Relaxed structures: P-3m1 Ge2As2Te5(0001) on Pm-3m BaSnO3(100)

6 cells of Ge2As2Te5(0001) on 5 of BaSnO3(100), with [11-20] along [010]; the film is strained by +0.3% and −3.5% in the plane and +2.0% along its normal. The learned potential PET-MAD placed the film on the substrate, for up to three pairs of terminations. DFT then relaxed up to 6 Å on each side of the interface, with the rest of the substrate held and the rest of the film rigid, and the same atoms of each slab alone.

The strained slab of P-3m1 Ge2As2Te5(0001) alone (24 As, 24 Ge and 60 Te atoms), relaxed in r2SCAN+rVV10:
108
Lattice="4.1233 0 0 0 20.6164 0 0 0 44.8" pbc="T T F"
Te 3.065 1.829 6.801
Te 1.004 5.264 6.799
Te 3.065 8.7 6.801
Te 1.004 12.137 6.801
Te 3.065 15.572 6.799
Te 1.004 19.008 6.801
As 0.85 0.659 8.369
As 2.912 4.096 8.369
As 0.851 7.531 8.37
As 2.912 10.967 8.369
As 0.851 14.404 8.369
As 2.912 17.838 8.37
Te 1.008 3.043 10.248
Te 3.07 6.479 10.248
Te 1.008 9.915 10.248
Te 3.07 13.351 10.248
Te 1.008 16.787 10.249
Te 3.07 20.223 10.248
Ge 2.95 1.924 11.992
Ge 0.889 5.36 11.992
Ge 2.95 8.796 11.992
Ge 0.889 12.232 11.992
Ge 2.95 15.668 11.992
Ge 0.889 19.104 11.992
Te 1.015 0.785 13.798
Te 3.076 4.221 13.798
Te 1.015 7.657 13.798
Te 3.076 11.093 13.798
Te 1.015 14.529 13.798
Te 3.076 17.965 13.798
Ge 0.889 3.069 15.602
Ge 2.951 6.505 15.602
Ge 0.889 9.941 15.602
Ge 2.951 13.377 15.602
Ge 0.889 16.813 15.602
Ge 2.951 20.249 15.602
Te 3.052 1.946 17.329
Te 0.99 5.381 17.329
Te 3.052 8.818 17.329
Te 0.99 12.254 17.329
Te 3.052 15.69 17.329
Te 0.99 19.126 17.329
As 0.87 0.808 19.226
As 2.931 4.244 19.226
As 0.87 7.68 19.226
As 2.931 11.116 19.226
As 0.87 14.552 19.226
As 2.931 17.988 19.226
Te 0.98 3.121 20.794
Te 3.042 6.557 20.794
Te 0.98 9.993 20.794
Te 3.042 13.429 20.794
Te 0.98 16.865 20.794
Te 3.042 20.301 20.794
Te 3.042 1.878 24.009
Te 0.981 5.314 24.009
Te 3.042 8.75 24.009
Te 0.981 12.186 24.009
Te 3.042 15.622 24.009
Te 0.981 19.058 24.009
As 0.864 0.745 25.579
As 2.926 4.181 25.579
As 0.864 7.617 25.579
As 2.926 11.053 25.579
As 0.864 14.489 25.579
As 2.926 17.925 25.579
Te 0.991 3.053 27.482
Te 3.053 6.489 27.482
Te 0.991 9.925 27.482
Te 3.053 13.361 27.482
Te 0.991 16.797 27.482
Te 3.053 20.234 27.482
Ge 2.95 1.924 29.208
Ge 0.889 5.36 29.208
Ge 2.95 8.796 29.208
Ge 0.889 12.232 29.208
Ge 2.95 15.668 29.208
Ge 0.889 19.104 29.208
Te 1.015 0.785 31.014
Te 3.076 4.221 31.014
Te 1.015 7.657 31.014
Te 3.076 11.093 31.014
Te 1.015 14.529 31.014
Te 3.076 17.965 31.014
Ge 0.889 3.069 32.818
Ge 2.951 6.505 32.818
Ge 0.889 9.941 32.818
Ge 2.951 13.377 32.818
Ge 0.889 16.813 32.818
Ge 2.951 20.249 32.818
Te 3.058 1.974 34.545
Te 0.996 5.41 34.545
Te 3.058 8.846 34.545
Te 0.996 12.282 34.545
Te 3.058 15.718 34.545
Te 0.996 19.154 34.545
As 0.883 0.854 36.394
As 2.945 4.29 36.394
As 0.883 7.726 36.394
As 2.945 11.162 36.394
As 0.883 14.598 36.394
As 2.945 18.034 36.394
Te 0.999 3.175 37.989
Te 3.061 6.611 37.989
Te 0.999 10.047 37.989
Te 3.061 13.483 37.989
Te 0.999 16.919 37.989
Te 3.061 20.355 37.989

The interface (24 As, 25 Ba, 24 Ge, 75 O, 25 Sn and 60 Te atoms), relaxed in r2SCAN+rVV10:
233
Lattice="4.1233 0 0 0 20.6164 0 0 0 67.2" pbc="T T F"
O 2.064 -0.002 7.127
Sn 2.06 2.06 7.145
O 4.122 2.059 7.127
O 2.064 4.122 7.127
Sn 2.06 6.184 7.145
O 4.122 6.182 7.127
O 2.064 8.245 7.127
Sn 2.06 10.307 7.145
O 4.122 10.306 7.127
O 2.064 12.368 7.127
Sn 2.06 14.43 7.145
O 4.122 14.429 7.127
O 2.064 16.491 7.127
Sn 2.06 18.553 7.145
O 4.122 18.552 7.127
Ba 4.122 4.12 9.118
Ba 4.122 8.243 9.118
Ba 4.122 12.366 9.118
Ba 4.122 16.49 9.118
Ba 4.122 20.613 9.118
O 2.062 2.061 9.171
O 2.062 6.184 9.171
O 2.062 10.307 9.171
O 2.062 14.43 9.171
O 2.062 18.554 9.171
O 2.064 -0.002 11.228
O 0.001 2.061 11.227
Sn 2.062 2.06 11.233
O 2.064 4.122 11.228
O 0.001 6.184 11.227
Sn 2.062 6.183 11.233
O 2.064 8.245 11.228
O 0.001 10.308 11.227
Sn 2.062 10.306 11.233
O 2.064 12.368 11.228
O 0.001 14.431 11.227
Sn 2.062 14.43 11.233
O 2.064 16.491 11.228
O 0.001 18.554 11.227
Sn 2.062 18.553 11.233
Ba 0 0 13.288
O 2.062 2.062 13.288
Ba 0 4.123 13.288
O 2.062 6.185 13.288
Ba 0 8.246 13.288
O 2.062 10.308 13.288
Ba 0 12.37 13.288
O 2.062 14.431 13.288
Ba 0 16.493 13.288
O 2.062 18.555 13.288
O 2.062 0 15.35
O 0 2.062 15.35
Sn 2.062 2.062 15.35
O 2.062 4.123 15.35
O 0 6.185 15.35
Sn 2.062 6.185 15.35
O 2.062 8.246 15.35
O 0 10.308 15.35
Sn 2.062 10.308 15.35
O 2.062 12.37 15.35
O 0 14.431 15.35
Sn 2.062 14.431 15.35
O 2.062 16.493 15.35
O 0 18.555 15.35
Sn 2.062 18.555 15.35
Ba 0 0 17.411
O 2.062 2.062 17.411
Ba 0 4.123 17.411
O 2.062 6.185 17.411
Ba 0 8.246 17.411
O 2.062 10.308 17.411
Ba 0 12.37 17.411
O 2.062 14.431 17.411
Ba 0 16.493 17.411
O 2.062 18.555 17.411
O 2.062 0 19.473
O 0 2.062 19.473
Sn 2.062 2.062 19.473
O 2.062 4.123 19.473
O 0 6.185 19.473
Sn 2.062 6.185 19.473
O 2.062 8.246 19.473
O 0 10.308 19.473
Sn 2.062 10.308 19.473
O 2.062 12.37 19.473
O 0 14.431 19.473
Sn 2.062 14.431 19.473
O 2.062 16.493 19.473
O 0 18.555 19.473
Sn 2.062 18.555 19.473
Ba 4.122 0 21.509
O 2.062 2.065 21.529
Ba 0 4.124 21.514
O 2.062 6.19 21.531
Ba 4.122 8.245 21.511
O 2.058 10.311 21.532
Ba 4.122 12.373 21.513
O 2.062 14.427 21.533
Ba 4.122 16.492 21.516
O 2.059 18.549 21.529
O 2.058 -0.001 23.563
Sn 2.061 2.067 23.604
O 4.123 2.068 23.569
O 2.063 4.127 23.575
O 0 6.191 23.576
Sn 2.062 6.184 23.607
O 2.059 8.251 23.579
Sn 2.056 10.31 23.605
O 4.117 10.312 23.584
O 2.059 12.368 23.587
O 0.001 14.426 23.583
Sn 2.063 14.432 23.611
O 2.062 16.489 23.583
Sn 2.058 18.548 23.604
O 4.119 18.545 23.573
Ba 4.114 0 25.475
Ba 0.004 4.129 25.537
Ba 0.001 8.242 25.506
Ba 4.112 12.376 25.523
Ba 0.009 16.487 25.543
O 2.062 2.067 25.639
O 2.063 6.187 25.642
O 2.068 14.429 25.649
O 2.051 18.552 25.642
O 2.048 10.307 25.654
Te 2.325 10.5 28.765
Te 2.294 3.626 28.883
Te 0.214 7.029 28.939
Te 0.212 13.951 28.904
Te 2.319 17.39 28.857
Te 0.233 0.194 29.012
As 0.027 9.357 30.45
As 2.164 12.735 30.415
As 0.054 2.481 30.516
As 2.171 5.877 30.471
As 0.029 16.21 30.482
As 2.175 19.614 30.511
Te 2.291 1.404 32.343
Te 2.313 8.292 32.343
Te 0.236 11.717 32.346
Te 0.232 4.851 32.363
Te 2.302 15.142 32.354
Te 0.23 18.576 32.363
Ge 0.119 0.289 34.094
Ge 2.181 3.725 34.094
Ge 0.119 7.161 34.094
Ge 2.181 10.598 34.094
Ge 0.119 14.033 34.094
Ge 2.181 17.47 34.094
Te 0.245 2.587 35.901
Te 2.307 6.023 35.901
Te 0.245 9.459 35.901
Te 2.307 12.895 35.901
Te 0.245 16.331 35.901
Te 2.307 19.767 35.901
Ge 2.182 1.434 37.705
Ge 0.12 4.87 37.705
Ge 2.182 8.306 37.705
Ge 0.12 11.742 37.705
Ge 2.182 15.178 37.705
Ge 0.12 18.614 37.705
Te 0.221 0.311 39.432
Te 2.283 3.747 39.432
Te 0.221 7.183 39.432
Te 2.283 10.619 39.432
Te 0.221 14.055 39.432
Te 2.283 17.491 39.432
As 0.1 2.61 41.328
As 2.162 6.046 41.328
As 0.1 9.482 41.328
As 2.162 12.918 41.328
As 0.1 16.354 41.328
As 2.162 19.79 41.328
Te 2.272 1.486 42.897
Te 0.211 4.922 42.897
Te 2.272 8.358 42.897
Te 0.211 11.794 42.897
Te 2.272 15.23 42.897
Te 0.211 18.666 42.897
Te 0.211 0.243 46.112
Te 2.273 3.68 46.112
Te 0.211 7.116 46.112
Te 2.273 10.552 46.112
Te 0.211 13.988 46.112
Te 2.273 17.424 46.112
As 0.095 2.546 47.681
As 2.157 5.982 47.681
As 0.095 9.419 47.681
As 2.157 12.855 47.681
As 0.095 16.291 47.681
As 2.157 19.727 47.681
Te 2.284 1.419 49.585
Te 0.222 4.855 49.585
Te 2.284 8.291 49.585
Te 0.222 11.727 49.585
Te 2.284 15.163 49.585
Te 0.222 18.599 49.585
Ge 0.119 0.289 51.31
Ge 2.181 3.725 51.31
Ge 0.119 7.161 51.31
Ge 2.181 10.598 51.31
Ge 0.119 14.033 51.31
Ge 2.181 17.47 51.31
Te 0.245 2.587 53.117
Te 2.307 6.023 53.117
Te 0.245 9.459 53.117
Te 2.307 12.895 53.117
Te 0.245 16.331 53.117
Te 2.307 19.767 53.117
Ge 2.182 1.434 54.921
Ge 0.12 4.87 54.921
Ge 2.182 8.306 54.921
Ge 0.12 11.742 54.921
Ge 2.182 15.178 54.921
Ge 0.12 18.614 54.921
Te 0.227 0.339 56.647
Te 2.288 3.775 56.647
Te 0.227 7.211 56.647
Te 2.288 10.648 56.647
Te 0.227 14.084 56.647
Te 2.288 17.52 56.647
As 0.114 2.656 58.497
As 2.176 6.092 58.497
As 0.114 9.528 58.497
As 2.176 12.964 58.497
As 0.114 16.4 58.497
As 2.176 19.836 58.497
Te 2.291 1.54 60.092
Te 0.23 4.976 60.092
Te 2.291 8.412 60.092
Te 0.23 11.848 60.092
Te 2.291 15.284 60.092
Te 0.23 18.721 60.092
